Relaxed structures from a DFT study of interstitial F at the coincidence interface of NiAl(110) with Si-terminated 3C-SiC(111)

They can include metastable forms and reference structures, such as a clean host or a free molecule. Learned potentials proposed many of the starting structures, and made any amorphous part.

A slab (Al60C56FNi60Si56, net moment 1.9 μB), relaxed in r2SCAN with the first 48 atoms held:
233
Lattice="0 8.0993 0 -14.3177 0 0 0 0 33.24" pbc="T T F"
Si -14.271 0.016 14.029
Si -2.995 0.574 14.04
Si -0.983 2.911 14
Si -4.018 3.498 13.998
Si -13.252 5.197 14.044
Si -1.98 5.768 14.022
Si -5.034 6.35 14.031
Si -8.126 6.944 14.022
Si -6.059 1.154 14.105
Si -9.154 1.729 14.142
Si -12.248 2.318 14.051
Si -7.07 4.089 14.058
Si -10.185 4.643 14.057
Si -11.228 7.547 14.056
C -2.678 2.324 14.635
C -5.705 2.917 14.592
C -0.622 4.632 14.622
C -3.672 5.217 14.618
C -12.92 6.954 14.571
C -1.64 7.537 14.625
C -4.682 0.003 14.721
C -10.888 1.192 14.744
C -13.958 1.771 14.692
C -8.787 3.513 14.713
C -11.867 4.051 14.686
C -6.752 5.821 14.674
C -9.829 6.373 14.699
C -7.776 0.564 14.789
Al -10.721 2.905 16.445
Ni -0.546 0.825 16.458
Ni -3.714 1.017 16.47
Al -13.605 2.851 16.503
Al -2.242 3.004 16.506
Al -5.167 3.062 16.527
Ni -9.293 4.966 16.465
Al -13.447 6.874 16.506
Al -2.092 6.977 16.52
Al -7.948 3.015 16.563
Ni -12.108 4.766 16.646
Ni -0.666 4.854 16.634
Ni -3.642 5.084 16.633
Ni -6.503 5.178 16.638
Al -10.624 6.894 16.598
Al -7.863 7.052 16.592
Al -5.022 7.127 16.579
Ni -11.882 0.852 16.651
Ni -6.678 0.978 16.685
Ni -9.283 0.918 16.761
Si -3.041 0.544 6.502
Si -6.114 1.131 6.515
Si -9.178 1.706 6.527
Si -12.236 2.282 6.518
Si -0.994 2.859 6.505
Si -4.072 3.437 6.508
Si -7.138 4.016 6.524
Si -10.189 4.599 6.529
Si -13.256 5.172 6.512
Si -2.015 5.748 6.5
Si -5.09 6.333 6.505
Si -8.151 6.918 6.52
Si -11.214 7.49 6.52
Si -14.284 8.065 6.506
C -7.808 0.56 7.126
C -10.873 1.133 7.127
C -13.941 1.711 7.104
C -2.697 2.289 7.098
C -5.767 2.871 7.121
C -8.83 3.446 7.137
C -11.888 4.025 7.122
C -0.642 4.603 7.099
C -3.718 5.184 7.096
C -6.787 5.763 7.113
C -9.846 6.344 7.125
C -12.914 6.918 7.111
C -1.669 7.493 7.096
C -4.743 8.077 7.102
Si -7.803 0.567 9.029
Si -10.869 1.142 9.028
Si -13.94 1.717 9.008
Si -2.695 2.296 9.002
Si -5.763 2.876 9.024
Si -8.824 3.453 9.039
Si -11.887 4.032 9.025
Si -0.64 4.612 9.001
Si -3.713 5.192 9.001
Si -6.781 5.771 9.016
Si -9.844 6.352 9.028
Si -12.912 6.925 9.014
Si -1.666 7.501 9.001
Si -4.737 8.083 9.007
C -12.57 0.569 9.635
C -1.327 1.146 9.613
C -4.396 1.723 9.628
C -13.591 3.458 9.622
C -2.342 4.042 9.605
C -5.413 4.623 9.626
C -8.478 5.201 9.643
C -11.542 5.779 9.639
C -0.294 6.355 9.62
C -3.368 6.934 9.616
C -6.435 7.513 9.634
C -7.459 2.304 9.662
C -10.523 2.88 9.66
C -9.5 8.096 9.651
Si -9.499 0.006 11.548
Si -12.573 0.575 11.53
Si -1.327 1.154 11.507
Si -4.392 1.73 11.529
Si -13.593 3.471 11.516
Si -2.339 4.053 11.497
Si -5.405 4.628 11.521
Si -8.472 5.2 11.537
Si -11.544 5.78 11.538
Si -0.29 6.361 11.52
Si -3.358 6.942 11.515
Si -6.424 7.523 11.53
Si -7.451 2.308 11.568
Si -10.519 2.886 11.562
C -14.276 0.018 12.13
C -3.024 0.584 12.138
C -0.978 2.897 12.112
C -4.033 3.479 12.107
C -13.238 5.202 12.133
C -1.989 5.793 12.117
C -5.059 6.376 12.136
C -8.129 6.953 12.148
C -6.089 1.149 12.181
C -9.153 1.736 12.216
C -12.23 2.316 12.159
C -7.105 4.06 12.155
C -10.169 4.632 12.163
C -11.192 7.531 12.16
Al -2.138 0.928 18.43
Al -13.554 0.881 18.499
Al -5.04 0.973 18.532
Ni -0.725 2.917 18.514
Ni -6.505 3.004 18.52
Ni -3.636 2.976 18.471
Ni -12.105 6.942 18.514
Ni -3.557 7.025 18.527
Ni -0.65 6.973 18.45
Ni -12.137 2.878 18.555
Ni -9.333 2.939 18.551
Al -13.569 4.925 18.569
Al -10.7 4.937 18.577
Al -7.901 4.995 18.586
Al -5.036 5.017 18.584
Al -2.145 4.975 18.551
Ni -9.277 7.005 18.614
Ni -6.454 7.058 18.615
Al -10.708 0.899 18.677
Al -7.897 0.951 18.696
Ni -3.557 0.917 20.49
Ni -0.714 0.934 20.485
Al -2.151 2.941 20.545
Al -2.12 7.005 20.547
Ni -12.186 0.934 20.605
Ni -6.421 0.911 20.611
Al -13.606 2.939 20.573
Al -10.739 2.95 20.616
Al -7.875 2.96 20.611
Al -5.009 2.951 20.566
Ni -12.171 4.963 20.58
Ni -9.305 4.977 20.602
Ni -6.435 4.983 20.604
Ni -3.566 4.972 20.592
Ni -0.711 4.969 20.576
Al -13.594 6.996 20.561
Al -10.746 6.986 20.621
Al -7.869 6.994 20.645
Al -4.984 7.005 20.593
Ni -9.31 0.919 20.69
Al -13.625 0.922 22.592
Al -10.765 0.924 22.637
Al -7.853 0.922 22.632
Al -4.97 0.923 22.58
Al -2.134 0.922 22.551
Ni -9.307 2.939 22.643
Ni -6.418 2.938 22.62
Ni -12.188 2.951 22.645
Ni -3.557 2.956 22.604
Ni -0.718 2.955 22.624
Al -13.602 4.975 22.608
Al -10.741 4.973 22.621
Al -7.859 4.969 22.638
Al -5.006 4.967 22.626
Al -2.138 4.972 22.603
Ni -12.19 7.005 22.637
Ni -6.415 6.991 22.649
Ni -3.554 6.986 22.621
Ni -0.716 6.989 22.612
Ni -9.311 7.005 22.66
Ni -12.19 0.924 24.637
Ni -9.314 0.92 24.619
Ni -6.409 0.919 24.584
Ni -3.546 0.923 24.582
Ni -0.725 0.924 24.608
Al -7.865 2.948 24.633
Al -4.985 2.948 24.619
Al -2.144 2.948 24.635
Ni -12.173 4.966 24.632
Ni -9.302 4.973 24.631
Ni -3.565 4.976 24.634
Ni -0.721 4.966 24.634
Al -13.61 6.994 24.647
Al -7.87 6.997 24.646
Al -4.979 6.998 24.634
Al -2.135 6.996 24.637
Al -13.611 2.947 24.652
Al -10.742 2.949 24.652
Ni -6.425 4.98 24.719
Al -10.749 6.993 24.655
Ni -6.418 2.854 26.48
Ni -9.289 2.956 26.547
Ni -3.583 2.964 26.547
Ni -6.418 7.099 26.49
Ni -12.172 2.943 26.563
Ni -0.727 2.948 26.561
Ni -12.176 6.997 26.563
Ni -9.298 6.988 26.555
Ni -3.571 6.982 26.554
Ni -0.719 6.994 26.56
Al -13.613 0.922 26.747
Al -10.731 0.923 26.748
Al -7.888 0.925 26.733
Al -4.961 0.925 26.736
Al -2.152 0.923 26.744
Al -13.601 4.97 26.75
Al -10.725 4.971 26.758
Al -7.848 4.974 26.841
Al -5.027 4.973 26.848
Al -2.154 4.971 26.76
F -6.449 4.977 28.139

A slab (Al60C56FNi60Si56, net moment 1.9 μB), relaxed in r2SCAN with the first 48 atoms held:
233
Lattice="0 8.0993 0 -14.3177 0 0 0 0 33.24" pbc="T T F"
Si -14.271 0.016 14.029
Si -2.995 0.574 14.04
Si -0.983 2.911 14
Si -4.018 3.498 13.998
Si -13.252 5.197 14.044
Si -1.98 5.768 14.022
Si -5.034 6.35 14.031
Si -8.126 6.944 14.022
Si -6.059 1.154 14.105
Si -9.154 1.729 14.142
Si -12.248 2.318 14.051
Si -7.07 4.089 14.058
Si -10.185 4.643 14.057
Si -11.228 7.547 14.056
C -2.678 2.324 14.635
C -5.705 2.917 14.592
C -0.622 4.632 14.622
C -3.672 5.217 14.618
C -12.92 6.954 14.571
C -1.64 7.537 14.625
C -4.682 0.003 14.721
C -10.888 1.192 14.744
C -13.958 1.771 14.692
C -8.787 3.513 14.713
C -11.867 4.051 14.686
C -6.752 5.821 14.674
C -9.829 6.373 14.699
C -7.776 0.564 14.789
Al -10.721 2.905 16.445
Ni -0.546 0.825 16.458
Ni -3.714 1.017 16.47
Al -13.605 2.851 16.503
Al -2.242 3.004 16.506
Al -5.167 3.062 16.527
Ni -9.293 4.966 16.465
Al -13.447 6.874 16.506
Al -2.092 6.977 16.52
Al -7.948 3.015 16.563
Ni -12.108 4.766 16.646
Ni -0.666 4.854 16.634
Ni -3.642 5.084 16.633
Ni -6.503 5.178 16.638
Al -10.624 6.894 16.598
Al -7.863 7.052 16.592
Al -5.022 7.127 16.579
Ni -11.882 0.852 16.651
Ni -6.678 0.978 16.685
Ni -9.283 0.918 16.761
Si -3.041 0.544 6.502
Si -6.114 1.131 6.515
Si -9.178 1.706 6.527
Si -12.236 2.282 6.518
Si -0.994 2.859 6.505
Si -4.072 3.437 6.508
Si -7.138 4.016 6.524
Si -10.189 4.599 6.529
Si -13.256 5.172 6.512
Si -2.015 5.748 6.5
Si -5.09 6.333 6.505
Si -8.151 6.918 6.52
Si -11.214 7.49 6.52
Si -14.284 8.065 6.506
C -7.808 0.56 7.126
C -10.873 1.133 7.127
C -13.941 1.711 7.104
C -2.697 2.289 7.098
C -5.767 2.871 7.121
C -8.83 3.446 7.137
C -11.888 4.025 7.122
C -0.642 4.604 7.099
C -3.718 5.184 7.096
C -6.787 5.763 7.113
C -9.846 6.345 7.125
C -12.914 6.918 7.111
C -1.669 7.493 7.096
C -4.743 8.077 7.102
Si -7.803 0.567 9.029
Si -10.869 1.142 9.028
Si -13.94 1.717 9.008
Si -2.695 2.296 9.002
Si -5.763 2.876 9.024
Si -8.824 3.453 9.039
Si -11.887 4.032 9.025
Si -0.64 4.612 9.001
Si -3.713 5.192 9.001
Si -6.781 5.771 9.016
Si -9.844 6.352 9.028
Si -12.912 6.925 9.014
Si -1.666 7.501 9.001
Si -4.737 8.083 9.007
C -12.57 0.569 9.635
C -1.327 1.146 9.613
C -4.396 1.723 9.628
C -13.591 3.458 9.622
C -2.342 4.042 9.605
C -5.413 4.624 9.626
C -8.478 5.201 9.643
C -11.542 5.779 9.639
C -0.294 6.355 9.62
C -3.368 6.934 9.616
C -6.435 7.513 9.634
C -7.459 2.304 9.662
C -10.523 2.88 9.66
C -9.5 8.096 9.651
Si -9.499 0.006 11.548
Si -12.573 0.575 11.53
Si -1.327 1.154 11.507
Si -4.392 1.73 11.529
Si -13.593 3.471 11.516
Si -2.339 4.053 11.497
Si -5.405 4.628 11.521
Si -8.472 5.2 11.537
Si -11.544 5.78 11.538
Si -0.29 6.361 11.52
Si -3.358 6.942 11.515
Si -6.424 7.523 11.53
Si -7.451 2.308 11.568
Si -10.519 2.886 11.562
C -14.276 0.018 12.13
C -3.024 0.584 12.138
C -0.978 2.897 12.112
C -4.032 3.479 12.106
C -13.238 5.202 12.133
C -1.989 5.793 12.117
C -5.059 6.376 12.136
C -8.129 6.953 12.148
C -6.089 1.149 12.181
C -9.153 1.736 12.216
C -12.23 2.316 12.159
C -7.105 4.06 12.155
C -10.169 4.632 12.163
C -11.192 7.531 12.16
Al -2.139 0.929 18.431
Ni -0.648 6.975 18.449
Al -13.553 0.883 18.498
Al -5.042 0.974 18.533
Ni -0.722 2.917 18.513
Ni -6.508 3.007 18.519
Ni -3.637 2.979 18.471
Al -2.14 4.976 18.547
Ni -12.103 6.946 18.515
Ni -3.558 7.025 18.528
Ni -12.135 2.878 18.554
Ni -9.335 2.941 18.551
Al -13.564 4.926 18.573
Al -10.703 4.939 18.581
Al -7.909 4.997 18.586
Al -5.04 5.019 18.58
Ni -9.279 7.007 18.616
Ni -6.458 7.058 18.614
Al -10.706 0.9 18.677
Al -7.897 0.953 18.697
Ni -3.56 0.919 20.494
Ni -0.711 0.936 20.483
Al -2.151 2.943 20.54
Al -2.12 7.008 20.542
Ni -12.181 0.936 20.598
Ni -6.425 0.912 20.619
Al -13.601 2.942 20.571
Al -10.738 2.953 20.619
Al -7.879 2.963 20.614
Al -5.014 2.953 20.563
Ni -12.168 4.966 20.604
Ni -9.312 4.98 20.613
Ni -6.443 4.986 20.589
Ni -3.564 4.974 20.572
Ni -0.706 4.971 20.575
Al -13.59 6.997 20.56
Al -10.744 6.988 20.626
Al -7.874 6.997 20.648
Al -4.989 7.008 20.591
Ni -9.311 0.922 20.692
Al -13.628 0.925 22.577
Al -10.761 0.927 22.642
Al -7.847 0.927 22.637
Al -4.975 0.927 22.589
Al -2.138 0.925 22.55
Ni -6.419 2.945 22.62
Ni -12.181 2.954 22.648
Ni -3.561 2.956 22.597
Ni -0.719 2.959 22.611
Al -13.591 4.979 22.621
Al -7.881 4.973 22.637
Al -4.998 4.971 22.596
Al -2.139 4.975 22.588
Ni -12.184 7.009 22.64
Ni -6.415 6.994 22.648
Ni -3.558 6.993 22.615
Ni -0.718 6.991 22.6
Ni -9.312 2.941 22.653
Al -10.742 4.977 22.653
Ni -9.315 7.01 22.672
Ni -12.211 0.93 24.604
Ni -9.289 0.926 24.614
Ni -6.407 0.925 24.627
Ni -3.557 0.927 24.598
Ni -0.729 0.929 24.597
Al -13.624 2.955 24.629
Al -7.848 2.957 24.632
Al -4.989 2.953 24.626
Al -2.15 2.951 24.624
Ni -6.412 4.984 24.612
Ni -3.565 4.981 24.612
Ni -0.73 4.971 24.613
Al -13.623 6.997 24.624
Al -7.851 6.998 24.644
Al -4.984 7.003 24.641
Al -2.141 7.002 24.626
Al -10.742 2.943 24.677
Ni -12.157 4.971 24.705
Ni -9.327 4.979 24.701
Al -10.749 7.01 24.679
Ni -12.233 2.934 26.532
Ni -9.246 2.936 26.527
Ni -6.412 2.951 26.544
Ni -3.571 2.955 26.545
Ni -0.735 2.95 26.547
Ni -12.237 7.018 26.532
Ni -9.253 7.022 26.534
Ni -0.728 7.004 26.547
Ni -6.412 7.011 26.554
Ni -3.56 7.004 26.553
Al -10.744 0.929 26.717
Al -7.85 0.93 26.748
Al -4.986 0.93 26.743
Al -2.146 0.929 26.74
Al -13.644 4.976 26.739
Al -7.825 4.979 26.733
Al -4.994 4.979 26.74
Al -2.15 4.977 26.741
Al -13.626 0.928 26.752
Al -10.737 4.975 26.976
F -10.742 4.983 28.657

A slab (Al60C56FNi60Si56, net moment 1.9 μB), relaxed in r2SCAN with the first 48 atoms held:
233
Lattice="0 8.0993 0 -14.3177 0 0 0 0 33.24" pbc="T T F"
Si -14.271 0.016 14.029
Si -2.995 0.574 14.04
Si -0.983 2.911 14
Si -4.018 3.498 13.998
Si -13.252 5.197 14.044
Si -1.98 5.768 14.022
Si -5.034 6.35 14.031
Si -8.126 6.944 14.022
Si -6.059 1.154 14.105
Si -9.154 1.729 14.142
Si -12.248 2.318 14.051
Si -7.07 4.089 14.058
Si -10.185 4.643 14.057
Si -11.228 7.547 14.056
C -2.678 2.324 14.635
C -5.705 2.917 14.592
C -0.622 4.632 14.622
C -3.672 5.217 14.618
C -12.92 6.954 14.571
C -1.64 7.537 14.625
C -4.682 0.003 14.721
C -10.888 1.192 14.744
C -13.958 1.771 14.692
C -8.787 3.513 14.713
C -11.867 4.051 14.686
C -6.752 5.821 14.674
C -9.829 6.373 14.699
C -7.776 0.564 14.789
Al -10.721 2.905 16.445
Ni -0.546 0.825 16.458
Ni -3.714 1.017 16.47
Al -13.605 2.851 16.503
Al -2.242 3.004 16.506
Al -5.167 3.062 16.527
Ni -9.293 4.966 16.465
Al -13.447 6.874 16.506
Al -2.092 6.977 16.52
Al -7.948 3.015 16.563
Ni -12.108 4.766 16.646
Ni -0.666 4.854 16.634
Ni -3.642 5.084 16.633
Ni -6.503 5.178 16.638
Al -10.624 6.894 16.598
Al -7.863 7.052 16.592
Al -5.022 7.127 16.579
Ni -11.882 0.852 16.651
Ni -6.678 0.978 16.685
Ni -9.283 0.918 16.761
Si -3.041 0.544 6.503
Si -6.114 1.131 6.515
Si -9.178 1.706 6.527
Si -12.236 2.282 6.518
Si -0.994 2.859 6.505
Si -4.072 3.437 6.508
Si -7.138 4.016 6.524
Si -10.189 4.599 6.529
Si -13.256 5.172 6.512
Si -2.015 5.748 6.5
Si -5.09 6.333 6.505
Si -8.151 6.918 6.52
Si -11.214 7.49 6.52
Si -14.284 8.065 6.506
C -7.808 0.56 7.126
C -10.873 1.133 7.127
C -13.941 1.711 7.104
C -2.697 2.289 7.098
C -5.767 2.871 7.121
C -8.83 3.446 7.137
C -11.888 4.025 7.122
C -0.642 4.604 7.099
C -3.718 5.184 7.096
C -6.787 5.763 7.113
C -9.846 6.345 7.125
C -12.914 6.918 7.111
C -1.669 7.493 7.096
C -4.743 8.077 7.102
Si -7.803 0.567 9.029
Si -10.869 1.142 9.028
Si -13.94 1.717 9.008
Si -2.695 2.296 9.002
Si -5.763 2.876 9.024
Si -8.824 3.453 9.039
Si -11.887 4.032 9.025
Si -0.64 4.612 9.001
Si -3.713 5.192 9.001
Si -6.781 5.771 9.016
Si -9.844 6.352 9.028
Si -12.912 6.925 9.014
Si -1.666 7.501 9.001
Si -4.737 8.083 9.007
C -12.57 0.569 9.635
C -1.327 1.146 9.613
C -4.396 1.723 9.628
C -13.591 3.458 9.622
C -2.342 4.042 9.605
C -5.413 4.624 9.626
C -8.478 5.201 9.643
C -11.542 5.779 9.639
C -0.294 6.355 9.62
C -3.368 6.934 9.616
C -6.435 7.513 9.634
C -7.459 2.304 9.662
C -10.523 2.88 9.66
C -9.501 8.096 9.651
Si -9.499 0.006 11.548
Si -12.573 0.575 11.53
Si -1.327 1.154 11.507
Si -4.392 1.73 11.529
Si -13.593 3.471 11.516
Si -2.339 4.053 11.497
Si -5.405 4.628 11.521
Si -8.472 5.2 11.537
Si -11.544 5.78 11.538
Si -0.29 6.361 11.52
Si -3.358 6.942 11.515
Si -6.424 7.523 11.53
Si -7.451 2.308 11.568
Si -10.519 2.886 11.562
C -14.276 0.018 12.13
C -3.024 0.584 12.138
C -0.978 2.897 12.112
C -4.033 3.479 12.107
C -13.238 5.202 12.133
C -1.99 5.793 12.117
C -5.059 6.376 12.136
C -8.129 6.953 12.148
C -6.089 1.149 12.181
C -9.153 1.736 12.216
C -12.23 2.316 12.159
C -7.105 4.06 12.155
C -10.169 4.632 12.163
C -11.192 7.531 12.16
Al -2.142 0.929 18.431
Ni -0.651 6.975 18.45
Al -13.553 0.883 18.497
Al -5.042 0.974 18.533
Ni -0.726 2.918 18.514
Ni -6.506 3.006 18.52
Ni -3.64 2.978 18.471
Al -2.146 4.976 18.547
Ni -12.101 6.945 18.513
Ni -3.561 7.026 18.527
Ni -12.133 2.879 18.553
Ni -9.33 2.94 18.552
Al -13.566 4.926 18.567
Al -10.696 4.939 18.578
Al -7.902 4.996 18.589
Al -5.041 5.019 18.585
Ni -9.274 7.007 18.615
Ni -6.456 7.059 18.616
Al -10.704 0.9 18.677
Al -7.895 0.953 18.696
Ni -3.564 0.92 20.495
Ni -0.715 0.937 20.483
Al -2.156 2.944 20.54
Al -2.124 7.009 20.541
Ni -12.18 0.937 20.601
Ni -6.425 0.913 20.617
Al -13.603 2.942 20.565
Al -10.731 2.954 20.616
Al -7.873 2.964 20.617
Al -5.015 2.955 20.57
Ni -12.164 4.967 20.579
Ni -9.302 4.981 20.613
Ni -6.439 4.986 20.612
Ni -3.571 4.975 20.581
Ni -0.712 4.973 20.566
Al -13.591 6.999 20.553
Al -10.738 6.989 20.623
Al -4.991 7.008 20.598
Ni -9.301 0.923 20.692
Al -7.867 6.998 20.651
Al -13.624 0.928 22.58
Al -10.763 0.929 22.632
Al -7.849 0.928 22.648
Al -4.972 0.929 22.586
Al -2.139 0.928 22.55
Ni -6.424 2.945 22.635
Ni -12.187 2.958 22.631
Ni -3.56 2.962 22.602
Ni -0.718 2.959 22.608
Al -13.602 4.981 22.591
Al -10.729 4.979 22.633
Al -5.009 4.974 22.625
Al -2.137 4.978 22.587
Ni -12.189 7.01 22.625
Ni -3.556 6.992 22.618
Ni -0.717 6.997 22.594
Ni -9.298 2.943 22.654
Al -7.868 4.974 22.656
Ni -9.301 7.012 22.671
Ni -6.422 6.997 22.665
Ni -12.198 0.932 24.624
Ni -9.322 0.928 24.615
Ni -6.394 0.927 24.608
Ni -3.549 0.93 24.599
Ni -0.722 0.931 24.596
Al -13.615 2.953 24.634
Al -10.754 2.958 24.636
Al -4.98 2.959 24.621
Al -2.138 2.954 24.623
Ni -12.193 4.973 24.612
Ni -3.549 4.983 24.612
Ni -0.714 4.973 24.612
Al -13.614 7.003 24.628
Al -10.762 6.999 24.638
Al -4.973 7.002 24.635
Al -2.129 7.004 24.625
Al -7.859 2.946 24.672
Ni -9.282 4.981 24.7
Ni -6.448 4.987 24.704
Al -7.864 7.013 24.687
Ni -12.19 2.948 26.549
Ni -9.355 2.937 26.527
Ni -6.369 2.941 26.526
Ni -3.555 2.955 26.542
Ni -0.72 2.955 26.55
Ni -12.194 7.008 26.55
Ni -9.366 7.024 26.533
Ni -6.365 7.025 26.536
Ni -3.544 7.008 26.549
Ni -0.712 7.003 26.548
Al -13.615 0.93 26.745
Al -7.862 0.931 26.714
Al -4.974 0.933 26.75
Al -2.135 0.931 26.74
Al -13.608 4.978 26.742
Al -10.78 4.978 26.735
Al -4.956 4.981 26.736
Al -2.132 4.98 26.74
Al -10.757 0.931 26.751
Al -7.868 4.98 26.97
F -7.858 4.986 28.651

A slab (Al60C56FNi60Si56, net moment 12.5 μB), relaxed in r2SCAN with the first 48 atoms held:
233
Lattice="0 8.0993 0 -14.3177 0 0 0 0 33.24" pbc="T T F"
Si -14.271 0.016 14.029
Si -2.995 0.574 14.04
Si -0.983 2.911 14
Si -4.018 3.498 13.998
Si -13.252 5.197 14.044
Si -1.98 5.768 14.022
Si -5.034 6.35 14.031
Si -8.126 6.944 14.022
Si -6.059 1.154 14.105
Si -9.154 1.729 14.142
Si -12.248 2.318 14.051
Si -7.07 4.089 14.058
Si -10.185 4.643 14.057
Si -11.228 7.547 14.056
C -2.678 2.324 14.635
C -5.705 2.917 14.592
C -0.622 4.632 14.622
C -3.672 5.217 14.618
C -12.92 6.954 14.571
C -1.64 7.537 14.625
C -4.682 0.003 14.721
C -10.888 1.192 14.744
C -13.958 1.771 14.692
C -8.787 3.513 14.713
C -11.867 4.051 14.686
C -6.752 5.821 14.674
C -9.829 6.373 14.699
C -7.776 0.564 14.789
Al -10.721 2.905 16.445
Ni -0.546 0.825 16.458
Ni -3.714 1.017 16.47
Al -13.605 2.851 16.503
Al -2.242 3.004 16.506
Al -5.167 3.062 16.527
Ni -9.293 4.966 16.465
Al -13.447 6.874 16.506
Al -2.092 6.977 16.52
Al -7.948 3.015 16.563
Ni -12.108 4.766 16.646
Ni -0.666 4.854 16.634
Ni -3.642 5.084 16.633
Ni -6.503 5.178 16.638
Al -10.624 6.894 16.598
Al -7.863 7.052 16.592
Al -5.022 7.127 16.579
Ni -11.882 0.852 16.651
Ni -6.678 0.978 16.685
Ni -9.283 0.918 16.761
F -7.149 4.007 4.924
Si -3.042 0.544 6.5
Si -6.114 1.127 6.515
Si -9.176 1.707 6.523
Si -12.238 2.284 6.515
Si -0.993 2.858 6.504
Si -4.07 3.439 6.507
Si -7.135 4.019 6.525
Si -10.194 4.6 6.525
Si -13.256 5.174 6.511
Si -2.015 5.751 6.499
Si -5.089 6.334 6.505
Si -8.157 6.916 6.519
Si -11.216 7.494 6.517
Si -14.284 8.065 6.504
C -7.809 0.556 7.126
C -10.873 1.137 7.127
C -13.941 1.71 7.107
C -2.699 2.289 7.1
C -5.778 2.878 7.113
C -8.816 3.453 7.126
C -11.891 4.025 7.125
C -0.643 4.603 7.099
C -3.717 5.184 7.099
C -6.79 5.751 7.108
C -9.852 6.345 7.126
C -12.916 6.919 7.113
C -1.67 7.495 7.098
C -4.743 8.076 7.106
Si -7.804 0.566 9.029
Si -10.869 1.142 9.028
Si -13.94 1.716 9.009
Si -2.695 2.296 9.004
Si -5.763 2.876 9.021
Si -8.824 3.454 9.033
Si -11.888 4.032 9.027
Si -0.64 4.611 9.003
Si -3.713 5.191 9.003
Si -6.781 5.771 9.014
Si -9.846 6.351 9.028
Si -12.912 6.925 9.016
Si -1.666 7.501 9.002
Si -4.737 8.082 9.009
C -12.569 0.569 9.634
C -1.327 1.146 9.613
C -4.397 1.724 9.625
C -13.591 3.458 9.623
C -2.342 4.041 9.605
C -5.413 4.623 9.625
C -8.479 5.202 9.642
C -11.543 5.778 9.64
C -0.294 6.355 9.62
C -3.367 6.934 9.617
C -6.436 7.512 9.631
C -9.501 8.096 9.65
C -7.46 2.303 9.659
C -10.521 2.881 9.655
Si -9.499 0.006 11.547
Si -12.573 0.575 11.53
Si -1.327 1.154 11.508
Si -4.392 1.73 11.528
Si -13.593 3.471 11.517
Si -2.339 4.053 11.498
Si -5.406 4.628 11.521
Si -8.472 5.2 11.536
Si -11.544 5.78 11.538
Si -0.29 6.361 11.521
Si -3.358 6.941 11.516
Si -6.425 7.522 11.53
Si -7.451 2.308 11.567
Si -10.518 2.886 11.56
C -14.276 0.018 12.13
C -3.024 0.584 12.136
C -0.978 2.897 12.111
C -4.033 3.479 12.105
C -13.239 5.202 12.132
C -1.99 5.793 12.116
C -5.059 6.376 12.135
C -8.129 6.952 12.147
C -6.09 1.148 12.179
C -9.153 1.736 12.214
C -12.229 2.316 12.158
C -7.105 4.06 12.153
C -10.169 4.632 12.162
C -11.192 7.531 12.16
Al -2.14 0.928 18.433
Ni -0.65 6.975 18.45
Al -13.555 0.882 18.5
Al -5.041 0.973 18.535
Ni -0.726 2.917 18.514
Ni -6.505 3.006 18.519
Ni -3.637 2.977 18.472
Al -2.143 4.975 18.547
Ni -12.104 6.944 18.514
Ni -3.558 7.025 18.528
Ni -12.136 2.878 18.555
Ni -9.332 2.939 18.551
Al -13.569 4.925 18.568
Al -10.701 4.938 18.573
Al -7.903 4.996 18.581
Al -5.036 5.018 18.58
Ni -9.277 7.007 18.615
Ni -6.455 7.058 18.615
Al -10.706 0.9 18.679
Al -7.895 0.952 18.699
Ni -3.56 0.918 20.498
Ni -0.715 0.935 20.488
Al -2.153 2.942 20.545
Al -2.122 7.007 20.546
Ni -12.184 0.936 20.606
Ni -6.421 0.91 20.624
Al -13.606 2.94 20.57
Al -10.737 2.95 20.616
Al -7.874 2.96 20.613
Al -5.011 2.951 20.568
Ni -12.17 4.965 20.578
Ni -9.307 4.979 20.59
Ni -6.437 4.984 20.588
Ni -3.565 4.973 20.579
Ni -0.712 4.971 20.573
Al -13.594 6.998 20.558
Al -10.743 6.989 20.622
Al -7.868 6.997 20.647
Al -4.986 7.007 20.596
Ni -9.307 0.921 20.698
Al -13.625 0.925 22.588
Al -10.76 0.926 22.644
Al -7.849 0.925 22.648
Al -4.974 0.925 22.597
Al -2.139 0.925 22.558
Ni -9.305 2.938 22.646
Ni -6.418 2.941 22.627
Ni -12.187 2.951 22.639
Ni -3.561 2.956 22.608
Ni -0.719 2.956 22.619
Al -13.602 4.978 22.599
Al -10.741 4.976 22.615
Al -7.868 4.971 22.618
Al -4.998 4.97 22.604
Al -2.138 4.974 22.595
Ni -12.189 7.01 22.632
Ni -3.557 6.991 22.625
Ni -0.718 6.994 22.605
Ni -9.308 7.011 22.664
Ni -6.416 6.996 22.656
Ni -12.193 0.927 24.631
Ni -9.305 0.924 24.641
Ni -6.412 0.922 24.633
Ni -3.555 0.925 24.605
Ni -0.723 0.927 24.603
Al -13.611 2.95 24.646
Al -7.86 2.952 24.648
Al -4.993 2.952 24.637
Al -2.144 2.95 24.635
Ni -12.179 4.969 24.621
Ni -9.305 4.976 24.619
Ni -6.425 4.982 24.621
Ni -3.563 4.978 24.62
Ni -0.716 4.969 24.621
Al -13.61 6.998 24.64
Al -2.135 6.999 24.636
Al -10.742 2.952 24.653
Al -10.749 6.997 24.655
Al -7.864 6.998 24.662
Al -4.987 7 24.652
Ni -12.178 2.947 26.56
Ni -9.3 2.947 26.555
Ni -6.425 2.952 26.554
Ni -3.569 2.954 26.552
Ni -0.721 2.952 26.557
Ni -12.181 7 26.56
Ni -9.308 7.004 26.562
Ni -6.423 7.005 26.564
Ni -3.558 7 26.56
Ni -0.714 6.998 26.556
Al -13.612 0.926 26.748
Al -10.744 0.926 26.747
Al -7.862 0.927 26.745
Al -4.989 0.928 26.745
Al -2.141 0.927 26.743
Al -13.601 4.974 26.744
Al -10.737 4.974 26.741
Al -7.868 4.976 26.74
Al -5.001 4.976 26.742
Al -2.141 4.975 26.743
